Relaxed structures from a DFT study of Rh substituting for Al at the asymmetric 52.2° grain boundary (3 -4 0)/(2 -11 10) (Σ75) in CsCl-type RhAl

They can include metastable forms and reference structures, such as a clean host or a free molecule. Learned potentials proposed many of the starting structures, and made any amorphous part.

A form of the boundary (Al153Rh161), relaxed in r2SCAN:
314
Lattice="8.9356 0 -0.0063 -2.9785 14.8927 -0.0063 -7.9992 13.5462 31.9538" pbc="T T T"
Rh 0 0 0
Rh -0.021 14.876 -0.007
Rh 2.977 14.892 0.003
Al -1.468 12.813 0.303
Al 1.509 12.812 0.306
Al 4.486 12.811 0.309
Rh 0.027 10.732 0.564
Rh 3.005 10.724 0.574
Rh 5.982 10.726 0.57
Al -1.476 8.632 0.861
Al 1.506 8.629 0.857
Al 4.484 8.629 0.862
Rh -0.014 6.55 1.203
Rh 5.949 6.549 1.21
Rh 2.97 6.556 1.2
Al 1.448 4.47 1.511
Al 4.45 4.47 1.521
Al 7.418 4.466 1.523
Rh -0.032 2.367 1.778
Rh 2.952 2.371 1.776
Rh 5.927 2.368 1.787
Al -1.486 15.174 2.074
Al 1.467 15.18 2.085
Al 4.468 15.173 2.092
Rh -2.956 13.097 2.38
Rh 0.023 13.113 2.377
Rh 2.997 13.107 2.391
Al -1.461 11.022 2.651
Al 1.547 11.023 2.657
Al 4.501 11.022 2.671
Rh 0.036 8.926 2.896
Rh 3.013 8.917 2.931
Rh 5.981 8.922 2.918
Al 1.462 6.828 3.344
Al -1.5 6.828 3.371
Al 4.456 6.835 3.362
Rh 2.928 4.768 3.526
Rh -0.052 4.753 3.576
Rh 5.922 4.757 3.589
Al 1.418 2.667 3.845
Al 4.42 2.686 3.887
Al 7.369 2.683 3.88
Rh -2.967 15.436 4.128
Rh 2.936 15.463 4.138
Rh -0.025 15.473 4.166
Rh 0.074 11.319 4.648
Al -1.444 13.398 4.565
Al 1.535 13.393 4.595
Al 4.514 13.359 4.565
Rh -2.914 11.306 4.706
Rh 3.054 11.322 4.735
Al -1.384 9.184 4.941
Al 1.57 9.181 4.956
Al 4.532 9.193 5.002
Rh -0.011 7.084 5.386
Rh 2.953 7.097 5.407
Rh 5.946 7.121 5.395
Al 1.402 5.081 5.745
Al 4.358 5.099 5.68
Rh -0.099 2.947 5.84
Rh 2.819 3.03 5.802
Al -1.571 5.107 5.913
Rh 5.81 3.012 5.987
Al 4.431 15.692 6.04
Al 1.42 15.723 6.273
Al -1.442 15.757 6.458
Rh -2.895 13.637 6.619
Rh 0.079 13.66 6.647
Al -1.289 11.514 6.742
Rh 3.061 13.672 6.709
Rh -2.76 9.424 6.868
Rh 0.167 9.48 6.852
Al 1.582 11.547 6.851
Rh 3.098 9.499 6.953
Al 4.675 11.492 7.035
Al 4.042 7.423 7.989
Rh -3.385 16.15 8.04
Al -1.85 18.146 8.02
Rh 2.584 5.353 8.051
Al 0.014 6.199 8.123
Al 3.121 16.736 8.128
Rh 0.688 17.362 8.125
Rh -1.408 3.984 8.208
Al 5.076 4.567 8.256
Rh -2.496 6.765 8.415
Rh 1.471 8.13 8.775
Al -1.166 8.959 8.857
Rh -2.236 11.686 8.856
Al 1.877 13.173 9.073
Rh 5.138 9.503 9.158
Al 2.789 10.293 9.206
Rh 0.439 11.039 9.157
Rh 4.214 12.329 9.423
Al -2.937 14.17 9.388
Rh -0.497 13.673 9.592
Rh 3.507 15.032 9.811
Al 0.998 15.695 9.825
Rh -1.424 16.501 10.002
Al -3.936 17.213 10.141
Al 0.004 18.602 10.174
Rh 0.524 4.43 10.275
Al -1.993 5.121 10.349
Rh 2.513 17.87 10.251
Rh 4.439 5.772 10.475
Al 1.985 6.457 10.485
Rh -0.544 7.165 10.684
Al -3.048 7.827 10.759
Rh 3.359 8.51 11.02
Al 0.89 9.261 10.961
Rh -1.608 9.958 11.135
Al 4.861 10.68 11.255
Rh 2.353 11.362 11.403
Al -0.113 12.034 11.385
Rh -2.563 12.723 11.557
Al 3.927 13.4 11.658
Rh 1.469 14.105 11.753
Al -1.013 14.78 11.773
Rh -3.468 15.501 11.946
Al 2.978 16.158 12.016
Rh 0.504 16.901 12.15
Al -1.977 17.596 12.166
Rh -4.467 18.312 12.338
Al 1.958 19.009 12.392
Rh -0.522 19.688 12.48
Al -0.025 5.491 12.563
Rh -2.518 6.177 12.695
Al 3.922 6.858 12.781
Rh 1.409 7.547 12.91
Al -1.056 8.266 12.955
Rh -3.539 8.938 13.134
Al 2.898 9.638 13.188
Rh 0.415 10.331 13.317
Al -2.054 11.034 13.396
Rh -4.539 11.717 13.55
Al 1.918 12.425 13.625
Rh -0.54 13.113 13.719
Al -3.009 13.803 13.79
Rh 3.445 14.506 13.918
Al 0.964 15.2 13.975
Rh -1.504 15.9 14.095
Al -3.981 16.595 14.173
Rh 2.472 17.301 14.295
Al -0.024 17.992 14.372
Rh -2.498 18.689 14.482
Al -4.987 19.388 14.587
Rh 1.457 20.077 14.677
Al -1.036 20.77 14.768
Rh -0.544 6.568 14.889
Al -3.02 7.262 14.983
Rh 3.422 7.948 15.091
Al 0.936 8.641 15.179
Rh -1.545 9.338 15.3
Al -4.028 10.028 15.393
Rh 2.415 10.725 15.496
Al -0.059 11.423 15.591
Rh -2.538 12.119 15.696
Al -5.013 12.812 15.798
Rh 1.443 13.516 15.892
Al -1.032 14.21 15.972
Rh -3.507 14.905 16.064
Al 2.949 15.609 16.158
Rh 0.473 16.302 16.26
Al -2.006 16.998 16.365
Rh -4.479 17.696 16.459
Al 1.963 18.393 16.563
Rh -0.519 19.082 16.656
Al -3 19.78 16.777
Rh -5.486 20.472 16.865
Al 0.956 21.159 16.972
Rh -1.521 21.853 17.067
Al -1.028 7.651 17.188
Rh -3.522 8.344 17.279
Al 2.923 9.033 17.369
Rh 0.433 9.732 17.474
Al -2.041 10.429 17.584
Rh -4.537 11.12 17.661
Al 1.917 11.826 17.783
Rh -0.56 12.521 17.861
Al -3.028 13.22 17.981
Rh -5.51 13.915 18.038
Al 0.944 14.618 18.165
Rh -1.525 15.308 18.237
Al -3.983 15.996 18.331
Rh 2.475 16.704 18.405
Al -0.01 17.387 18.559
Rh -2.48 18.09 18.638
Al -4.962 18.783 18.767
Rh 1.475 19.483 18.821
Al -1.008 20.155 19.001
Rh -3.474 20.874 19.046
Al -5.986 21.563 19.175
Rh 0.454 22.244 19.261
Al -2.039 22.93 19.393
Rh -1.543 8.733 19.476
Al -4.022 9.412 19.563
Rh 2.403 10.109 19.618
Al -0.087 10.825 19.79
Rh -2.568 11.52 19.806
Al -5.043 12.263 19.94
Rh 1.404 12.92 20.01
Al -1.052 13.641 20.183
Rh -3.533 14.316 20.203
Al -5.991 15.021 20.298
Rh 0.499 15.698 20.399
Al -1.951 16.387 20.571
Rh -4.418 17.059 20.553
Al -6.925 17.741 20.7
Rh -0.457 18.463 20.821
Rh -5.424 19.911 20.936
Al -2.955 19.16 20.994
Al 0.984 20.594 21.197
Rh -1.52 21.256 21.271
Al -4.05 21.964 21.47
Rh -6.504 22.649 21.481
Al -0.072 23.3 21.607
Rh -4.577 10.551 21.705
Rh -2.588 23.991 21.681
Al -2.069 9.819 21.782
Al 1.871 11.208 21.815
Rh -0.641 11.92 21.954
Al -3.062 12.726 22.13
Rh -5.571 13.389 22.145
Rh -1.568 14.748 22.363
Rh -6.279 16.092 22.533
Al 0.872 14.251 22.568
Rh -2.504 17.382 22.799
Al -4.853 18.128 22.75
Rh -7.203 18.918 22.798
Al -3.941 15.248 22.883
Rh 0.171 16.735 23.099
Al -0.898 19.462 23.099
Rh -3.535 20.291 23.181
Rh 0.431 21.656 23.54
Al -7.14 23.854 23.7
Rh -0.657 24.437 23.748
Rh -2.752 11.059 23.83
Al -5.185 11.685 23.828
Al -2.078 22.222 23.832
Al -0.214 10.275 23.935
Rh 1.321 12.271 23.916
Rh -4.648 23.068 23.905
Al -6.106 20.998 23.967
Al -6.74 16.929 24.92
Rh -5.162 18.922 25.003
Al -3.647 16.874 25.105
Rh -2.231 18.941 25.103
Rh 0.695 18.997 25.088
Rh -5.126 14.749 25.247
Al -0.775 16.907 25.214
Rh -2.144 14.761 25.309
Rh 0.83 14.784 25.337
Al -0.622 12.664 25.498
Al -3.485 12.698 25.683
Al -6.496 12.729 25.915
Al -0.493 23.314 26.043
Rh -7.874 25.409 25.969
Rh -1.966 25.474 26.115
Al -3.467 23.34 26.211
Rh -4.884 25.391 26.154
Al -6.422 23.322 26.276
Rh -5.017 21.324 26.548
Rh -8.011 21.3 26.561
Rh -2.053 21.337 26.57
Al -6.596 19.228 26.954
Al -3.635 19.24 27
Al -0.681 19.237 27.015
Rh -5.119 17.099 27.221
Rh 0.849 17.115 27.25
Rh -2.139 17.102 27.307
Al -3.6 15.028 27.36
Al -0.621 15.023 27.39
Al -6.578 15.062 27.391
Rh -2.04 12.948 27.789
Rh -5 12.958 27.818
Rh 0.902 12.985 27.827
Al -9.434 25.738 28.076
Al -6.485 25.735 28.068
Al -3.482 25.754 28.111
Rh -7.986 23.664 28.367
Rh -4.992 23.652 28.43
Rh -2.012 23.668 28.38
Al -6.521 21.586 28.593
Al -3.527 21.593 28.612
Al -0.564 21.593 28.585
Rh -8.045 19.499 29.038
Rh -5.077 19.504 29.024
Rh -2.101 19.495 29.06
Al -6.566 17.399 29.285
Al -3.611 17.398 29.299
Al -0.603 17.399 29.304
Rh -5.061 15.314 29.564
Rh -2.088 15.308 29.579
Rh 0.892 15.324 29.576
Al -6.533 13.248 29.864
Al -3.531 13.241 29.871
Al -0.579 13.247 29.882
Rh -5.016 26.05 30.18
Rh -7.991 26.053 30.168
Rh -2.033 26.054 30.177
Al -9.483 23.955 30.433
Al -6.514 23.951 30.435
Al -3.513 23.951 30.444
Rh -8.013 21.872 30.746
Rh -5.035 21.865 30.755
Rh -2.051 21.871 30.753
Al -6.548 19.792 31.093
Al -3.571 19.792 31.099
Al -0.589 19.789 31.095
Rh -8.047 17.694 31.386
Rh -5.07 17.697 31.382
Rh -2.092 17.689 31.392
Al -6.551 15.61 31.647
Al -3.573 15.609 31.649
Al -0.596 15.608 31.652

A form of the boundary (Al153Rh161), relaxed in r2SCAN:
314
Lattice="8.9356 0 -0.0085 -2.9785 14.8927 -0.007 -5.0253 11.7416 31.9527" pbc="T T T"
Rh 0 0 0
Rh 0.003 14.894 0.005
Al -1.498 12.81 0.287
Al 1.482 12.808 0.287
Al 4.46 12.809 0.287
Rh -0.007 10.723 0.607
Rh 2.97 10.724 0.599
Rh 5.95 10.722 0.597
Al -1.487 8.638 0.913
Al 1.49 8.637 0.915
Al 4.469 8.638 0.911
Rh 0.012 6.546 1.181
Rh 2.987 6.549 1.172
Rh 5.97 6.557 1.165
Al 1.503 4.453 1.473
Al 4.477 4.457 1.47
Al 7.461 4.454 1.467
Rh 0.001 2.384 1.785
Rh 2.979 2.376 1.794
Rh 5.952 2.376 1.784
Al -1.499 15.194 2.095
Al 1.473 15.191 2.101
Al 4.439 15.191 2.085
Rh -0.024 13.096 2.372
Rh 2.951 13.094 2.365
Rh 5.936 13.096 2.368
Al -1.516 11.011 2.69
Al 1.487 11.005 2.697
Al 4.466 11.005 2.682
Rh 0.01 8.935 2.992
Rh 2.99 8.926 2.974
Rh 5.971 8.941 2.979
Al 1.516 6.848 3.276
Al 4.487 6.849 3.253
Al -1.441 6.851 3.261
Rh 0.03 4.744 3.534
Rh 2.999 4.748 3.518
Rh 5.99 4.751 3.496
Al 7.422 2.654 3.936
Al 1.479 2.661 3.955
Al 4.459 2.653 3.957
Rh -3.025 15.49 4.106
Rh -0.032 15.478 4.168
Rh 2.932 15.474 4.154
Al 4.397 13.39 4.437
Al -1.536 13.41 4.479
Al 1.414 13.408 4.473
Rh -0.046 11.295 4.735
Rh 2.987 11.267 4.724
Rh 5.929 11.304 4.769
Rh 6.025 7.147 5.249
Al -1.449 9.222 5.195
Al 1.531 9.188 5.166
Al 4.507 9.227 5.166
Rh 3.038 7.134 5.3
Rh 0.07 7.151 5.337
Al 4.571 5.009 5.534
Al -1.412 5.006 5.557
Al 1.549 5.018 5.602
Rh -0.026 2.923 6.003
Rh 2.969 2.948 5.985
Rh 5.946 2.909 5.98
Al -1.596 15.821 6.264
Al 4.38 15.801 6.329
Rh 2.879 13.669 6.427
Rh -3.138 13.754 6.393
Al 1.404 15.826 6.494
Al 1.447 11.522 6.64
Rh -0.15 13.731 6.579
Al -1.562 11.551 6.873
Al 4.513 11.587 7.063
Rh 3.057 9.465 7.211
Rh 6.031 9.49 7.243
Al 4.663 7.342 7.343
Rh 0.078 9.501 7.308
Rh 3.193 5.249 7.458
Rh 6.12 5.306 7.45
Al -1.402 7.373 7.452
Rh 0.116 5.323 7.553
Al 1.693 7.318 7.632
Al 1.041 3.249 8.621
Rh 2.565 11.973 8.635
Al 4.098 13.969 8.623
Rh -3.38 16.062 8.636
Al 0.133 12.556 8.73
Rh -2.304 13.177 8.726
Al 2.984 16.912 8.713
Rh 1.561 14.697 8.788
Al -0.892 15.275 8.841
Rh 0.471 17.477 8.992
Rh -1.516 3.953 9.369
Al 4.784 4.778 9.444
Rh 3.716 7.508 9.451
Al -1.107 8.994 9.678
Rh 2.155 5.329 9.753
Al -0.195 6.118 9.804
Rh 6.391 6.862 9.755
Rh 1.232 8.153 10.018
Al 3.014 9.996 9.982
Rh 5.454 9.495 10.192
Rh 0.519 10.854 10.415
Al -1.989 11.515 10.432
Rh 4.523 12.32 10.606
Al 2.011 13.03 10.737
Al -2.985 14.419 10.769
Rh -0.478 13.688 10.852
Rh 3.491 15.142 10.86
Al 0.975 15.832 10.928
Rh -1.528 16.484 11.056
Al -3.982 17.169 11.072
Rh 2.425 17.879 11.26
Al -0.078 18.541 11.338
Rh 0.375 4.332 11.611
Al 6.842 5.083 11.556
Rh 4.345 5.784 11.719
Al 1.879 6.507 11.851
Rh -0.626 7.188 11.998
Al 5.843 7.859 11.984
Rh 3.392 8.547 12.15
Al 0.945 9.225 12.257
Rh -1.515 9.928 12.355
Al 4.938 10.602 12.382
Rh 2.481 11.32 12.547
Al -0.011 11.977 12.624
Rh -2.488 12.718 12.756
Al 3.967 13.414 12.772
Rh 1.475 14.127 12.924
Al -1.035 14.825 12.989
Rh -3.514 15.503 13.072
Al 2.942 16.199 13.139
Rh 0.448 16.887 13.266
Al -2.044 17.57 13.364
Rh -4.554 18.259 13.488
Al 1.918 18.982 13.529
Rh -0.563 19.657 13.705
Al -0.081 5.463 13.782
Rh 6.376 6.158 13.905
Al 3.907 6.86 13.985
Rh 1.422 7.545 14.141
Al -1.057 8.249 14.229
Rh 5.421 8.938 14.319
Al 2.947 9.625 14.391
Rh 0.465 10.327 14.53
Al -2.022 11.018 14.593
Rh 4.439 11.717 14.706
Al 1.959 12.411 14.777
Rh -0.53 13.114 14.902
Al -3.022 13.806 14.975
Rh 3.436 14.502 15.068
Al 0.949 15.197 15.168
Rh -1.541 15.892 15.265
Al -4.027 16.587 15.355
Rh 2.422 17.277 15.446
Al -0.05 17.977 15.541
Rh -2.539 18.665 15.663
Al -5.016 19.363 15.755
Rh 1.447 20.062 15.861
Al -1.038 20.753 15.971
Rh -0.546 6.551 16.088
Al 5.918 7.25 16.194
Rh 3.44 7.948 16.286
Al 0.952 8.636 16.408
Rh -1.52 9.336 16.503
Al 4.929 10.026 16.594
Rh 2.442 10.721 16.683
Al -0.048 11.416 16.78
Rh -2.535 12.111 16.881
Al 3.923 12.807 16.974
Rh 1.432 13.499 17.047
Al -1.057 14.202 17.172
Rh -3.538 14.897 17.243
Al 2.924 15.596 17.356
Rh 0.437 16.286 17.419
Al -2.045 16.988 17.557
Rh -4.52 17.675 17.63
Al 1.959 18.364 17.719
Rh -0.52 19.068 17.808
Al -3.005 19.753 17.963
Rh -5.475 20.455 18.044
Rh 1.465 6.956 18.243
Al 0.983 21.15 18.167
Al -1.017 7.631 18.42
Rh 5.456 8.354 18.46
Al 2.946 9.044 18.584
Rh 0.454 9.726 18.683
Al -2.04 10.414 18.81
Rh 4.415 11.11 18.877
Al 1.936 11.788 18.96
Rh -0.574 12.486 19.025
Al -3.065 13.199 19.177
Rh 3.39 13.895 19.192
Al 0.912 14.636 19.325
Rh -1.579 15.294 19.402
Al -4.036 16.012 19.567
Rh 2.416 16.686 19.594
Al -0.043 17.388 19.691
Rh -2.49 18.066 19.798
Al -4.941 18.754 19.964
Rh 1.528 19.425 19.95
Al -0.978 20.107 20.098
Rh -3.443 20.829 20.23
Rh 0.526 22.281 20.338
Al -5.941 21.53 20.392
Al 0.979 8.072 20.61
Rh -1.523 8.734 20.688
Al 4.883 9.444 20.877
Rh 2.43 10.129 20.892
Al -0.073 10.781 21.021
Rh -2.589 11.471 21.088
Rh 1.38 12.925 21.096
Al 3.886 12.194 21.18
Al -1.109 13.583 21.211
Rh -3.621 14.293 21.342
Al 2.89 15.098 21.517
Rh 0.382 15.759 21.534
Rh -4.552 17.118 21.756
Rh -0.331 18.46 21.931
Al -2.113 16.617 21.966
Al 1.097 20.495 22.145
Rh -5.489 19.752 22.194
Rh -1.253 21.284 22.196
Al 2.009 17.619 22.271
Rh -2.815 19.105 22.498
Al -3.883 21.835 22.505
Rh 2.417 22.66 22.58
Rh 0.43 9.136 22.956
Al 1.794 11.338 23.108
Al -2.083 9.701 23.236
Rh -0.659 11.916 23.161
Rh 3.206 13.436 23.222
Al 0.768 14.057 23.219
Rh 4.282 10.551 23.313
Al -3.196 12.644 23.326
Rh -1.663 14.64 23.314
Al -0.139 23.365 23.328
Al -0.791 19.295 24.317
Rh 0.785 21.29 24.396
Al 2.303 19.24 24.497
Rh -5.218 21.307 24.498
Rh -2.292 21.364 24.49
Rh 0.824 17.112 24.641
Al -3.761 19.271 24.606
Rh -5.129 17.124 24.706
Rh -2.155 17.148 24.737
Al -3.612 15.027 24.886
Al 2.464 15.063 25.076
Al -0.546 15.091 25.308
Rh 1.052 12.883 25.369
Al -0.503 10.787 25.455
Rh -1.978 12.944 25.521
Al -3.478 10.812 25.62
Rh 4.04 12.859 25.556
Al 2.498 10.792 25.685
Rh 0.928 23.69 25.946
Rh -5.044 23.704 25.968
Rh -2.067 23.665 25.963
Al -0.647 21.595 26.346
Al -3.669 21.604 26.415
Al 2.313 21.607 26.391
Rh -2.137 19.479 26.649
Rh 0.832 19.462 26.611
Rh -5.124 19.466 26.699
Al -3.605 17.386 26.783
Al -0.629 17.426 26.783
Al 2.35 17.391 26.754
Rh -5.028 15.309 27.18
Rh -2.086 15.346 27.225
Rh 0.947 15.319 27.213
Al -3.495 13.223 27.512
Al -0.512 13.205 27.476
Al 2.437 13.203 27.47
Rh -2.03 11.139 27.794
Rh 0.934 11.135 27.781
Rh 3.926 11.123 27.842
Al -6.521 23.959 28.012
Al -3.558 23.96 27.992
Al -0.578 23.952 27.994
Rh -2.098 21.865 28.43
Rh 0.871 21.869 28.414
Rh -5.089 21.862 28.453
Al -3.585 19.764 28.696
Al -0.614 19.765 28.673
Al 2.342 19.762 28.687
Rh -5.07 17.672 28.97
Rh -2.089 17.687 28.975
Rh 0.892 17.678 28.957
Al -3.565 15.608 29.267
Al -0.585 15.609 29.252
Al 2.417 15.603 29.259
Rh -5.035 13.517 29.581
Rh -2.05 13.519 29.584
Rh 0.926 13.518 29.576
Al -0.572 11.423 29.848
Al -3.537 11.422 29.864
Al 2.4 11.419 29.853
Rh -5.051 24.237 30.165
Rh -2.077 24.237 30.154
Rh 0.901 24.229 30.164
Al -6.559 22.159 30.482
Al -3.576 22.157 30.479
Al -0.601 22.16 30.475
Rh -5.068 20.057 30.784
Rh -2.085 20.064 30.777
Rh 0.89 20.067 30.767
Al -3.568 17.975 31.038
Al -0.589 17.977 31.034
Al 2.389 17.975 31.036
Rh 0.909 15.891 31.342
Rh -5.049 15.891 31.351
Rh -2.069 15.889 31.35
Al -3.559 13.804 31.661
Al -0.581 13.805 31.662
Al 2.4 13.803 31.662
Rh -2.08 26.612 31.937
